Relaxed structures from a DFT study of these cases:
- Ti in place of one Rh atom 0.5 Å below the Si-terminated MnP-type RhSi(011) surface; axes b < a < c
- Ti in place of one Rh atom 0.8 Å below the Si-terminated MnP-type RhSi(011) surface; axes b < a < c
- Ti in place of one Rh atom 3.3 Å below the Si-terminated MnP-type RhSi(011) surface; axes b < a < c

They can include metastable forms, forms that only their symmetry keeps from distorting, and reference structures, such as a clean host or a free molecule. Many lattices were held, and may come from another functional. Learned potentials proposed many of the starting structures, and made any amorphous part.

A slab (31 Rh, 32 Si and 1 Ti atoms), relaxed in rev-vdW-DF2 with the first 20 atoms held:
64
Lattice="9.0261 0 0 -2.1576 8.7645 0 0 0 23.6" pbc="T T F"
Si 0.008 1.305 5.5
Si 6.682 4.062 5.5
Si 3.442 5.688 5.5
Si 1.09 8.444 5.5
Rh -0.078 3.615 6.226
Rh 4.418 3.594 6.226
Rh -1.174 7.976 6.226
Rh 3.356 7.998 6.226
Rh 2.271 1.739 6.491
Rh 6.801 1.761 6.491
Rh 1.209 6.143 6.491
Rh 5.705 6.121 6.491
Si 4.537 1.292 7.217
Si 2.185 4.05 7.217
Si -1.054 5.675 7.217
Si 5.619 8.432 7.217
Si 1.077 0.468 8.293
Si 7.751 3.225 8.293
Si 4.511 4.85 8.293
Si 2.159 7.607 8.293
Rh 5.499 2.734 9.054
Rh 1.017 2.77 9.058
Rh -0.082 7.11 9.063
Rh 4.446 7.15 9.057
Rh 3.344 0.88 9.287
Rh 7.897 0.919 9.269
Rh 2.31 5.292 9.302
Rh 6.786 5.259 9.28
Si 5.625 0.445 10.004
Si 3.27 3.185 10.026
Si 0.037 4.826 10.006
Si 6.705 7.573 9.984
Si -0.18 2.376 11.103
Si 5.598 4.002 11.097
Si 3.219 6.756 11.098
Si -0.001 8.395 11.105
Rh 6.582 1.897 11.78
Rh 0.962 6.286 11.837
Rh 5.498 6.325 11.795
Rh 2.074 1.937 11.861
Rh 4.399 0.057 12.043
Rh 8.95 0.077 12.008
Rh 7.837 4.442 12.041
Rh 3.394 4.431 12.093
Si 1.097 3.985 12.789
Si -1.278 6.753 12.79
Si 4.522 8.386 12.764
Si 4.398 2.365 12.884
Si 6.69 3.107 13.917
Si 4.297 5.901 13.863
Si 0.903 1.424 13.962
Si 1.142 7.553 13.975
Rh 7.684 0.923 14.524
Rh 3.239 1.149 14.582
Rh 2.073 5.321 14.553
Rh 6.578 5.442 14.602
Rh -0.127 3.558 14.756
Rh -1.118 7.93 14.824
Rh 3.351 7.928 14.778
Ti 4.547 3.733 15.193
Si -0.147 5.842 15.327
Si 5.485 1.447 15.35
Si 2.082 3.07 15.413
Si 5.616 7.457 15.371

A slab (31 Rh, 32 Si and 1 Ti atoms), relaxed in rev-vdW-DF2 with the first 20 atoms held:
64
Lattice="9.0261 0 0 -2.1576 8.7645 0 0 0 23.6" pbc="T T F"
Si 0.008 1.305 5.5
Si 6.682 4.062 5.5
Si 3.442 5.688 5.5
Si 1.09 8.444 5.5
Rh -0.078 3.615 6.226
Rh 4.418 3.594 6.226
Rh -1.174 7.976 6.226
Rh 3.356 7.998 6.226
Rh 2.271 1.739 6.491
Rh 6.801 1.761 6.491
Rh 1.209 6.143 6.491
Rh 5.705 6.121 6.491
Si 4.537 1.292 7.217
Si 2.185 4.05 7.217
Si -1.054 5.675 7.217
Si 5.619 8.432 7.217
Si 1.077 0.468 8.293
Si 7.751 3.225 8.293
Si 4.511 4.85 8.293
Si 2.159 7.607 8.293
Rh 4.441 7.154 9.04
Rh 5.502 2.731 9.061
Rh 1.011 2.769 9.062
Rh -0.081 7.11 9.059
Rh 3.347 0.877 9.275
Rh 7.893 0.919 9.285
Rh 2.3 5.294 9.296
Rh 6.785 5.258 9.261
Si 5.623 0.444 10.005
Si 3.265 3.192 10.024
Si 0.026 4.831 10.009
Si 6.719 7.576 9.972
Si -0.202 2.371 11.106
Si 5.594 3.99 11.103
Si 3.215 6.74 11.097
Si 0.006 8.359 11.111
Rh 5.512 6.315 11.707
Rh 2.077 1.921 11.808
Rh 6.566 1.905 11.846
Rh 0.964 6.269 11.878
Rh 4.421 0.024 12.034
Rh 8.962 0.071 12.014
Rh 7.838 4.435 12.054
Rh 3.349 4.471 12.135
Si 4.335 2.326 12.783
Si 1.084 3.953 12.769
Si -1.306 6.729 12.841
Si 4.554 8.35 12.751
Si 4.55 5.803 13.842
Si 0.938 1.475 13.959
Si 6.826 3.153 14.01
Si 1.104 7.496 14.002
Rh 7.677 0.959 14.527
Rh 3.285 1.031 14.557
Rh 6.748 5.42 14.695
Rh 4.465 3.569 14.774
Ti 2.233 5.397 14.795
Rh 3.422 7.815 14.759
Rh -1.162 8.011 14.825
Rh 0.114 3.601 14.859
Si 5.492 1.438 15.3
Si -0.12 5.941 15.424
Si 5.659 7.46 15.384
Si 2.28 2.907 15.554

A slab (31 Rh, 32 Si and 1 Ti atoms), relaxed in rev-vdW-DF2 with the first 20 atoms held:
64
Lattice="9.0261 0 0 -2.1576 8.7645 0 0 0 23.6" pbc="T T F"
Si 0.008 1.305 5.5
Si 6.682 4.062 5.5
Si 3.442 5.688 5.5
Si 1.09 8.444 5.5
Rh -0.078 3.615 6.226
Rh 4.418 3.594 6.226
Rh -1.174 7.976 6.226
Rh 3.356 7.998 6.226
Rh 2.271 1.739 6.491
Rh 6.801 1.761 6.491
Rh 1.209 6.143 6.491
Rh 5.705 6.121 6.491
Si 4.537 1.292 7.217
Si 2.185 4.05 7.217
Si -1.054 5.675 7.217
Si 5.619 8.432 7.217
Si 1.077 0.468 8.293
Si 7.751 3.225 8.293
Si 4.511 4.85 8.293
Si 2.159 7.607 8.293
Rh -0.1 7.111 9.023
Rh 4.466 7.144 9.001
Rh 5.497 2.73 9.078
Rh 1.024 2.769 9.068
Rh 3.363 0.857 9.323
Rh 7.897 0.935 9.286
Rh 2.302 5.316 9.277
Rh 6.787 5.255 9.28
Si 5.663 0.422 10.038
Si 3.265 3.186 10.009
Si 0.052 4.841 10.028
Si 6.674 7.562 9.998
Si -0.107 8.38 11.028
Si -0.198 2.384 11.124
Si 5.615 4.013 11.101
Si 3.295 6.827 11.096
Rh 2.15 1.911 11.868
Rh 6.503 1.925 11.897
Rh 5.578 6.275 11.855
Rh 0.986 6.413 11.861
Rh 8.953 0.113 12.024
Rh 3.297 4.54 11.99
Rh 7.897 4.438 12.059
Ti 4.313 0.113 12.207
Si 4.586 8.318 12.739
Si 1.101 4.008 12.838
Si -1.242 6.753 12.835
Si 4.338 2.603 12.889
Si 0.956 1.389 13.982
Si 6.822 3.118 14.017
Si 4.388 5.7 13.98
Si 1.148 7.373 14.115
Rh 7.714 0.889 14.54
Rh 3.31 0.993 14.523
Rh 6.733 5.405 14.632
Rh 2.147 5.253 14.67
Rh 3.39 7.855 14.754
Rh 0.015 3.469 14.877
Rh -1.064 7.906 14.892
Rh 4.555 3.503 15.021
Si 5.538 1.385 15.324
Si 5.682 7.413 15.298
Si 2.274 3.001 15.408
Si -0.102 5.758 15.463
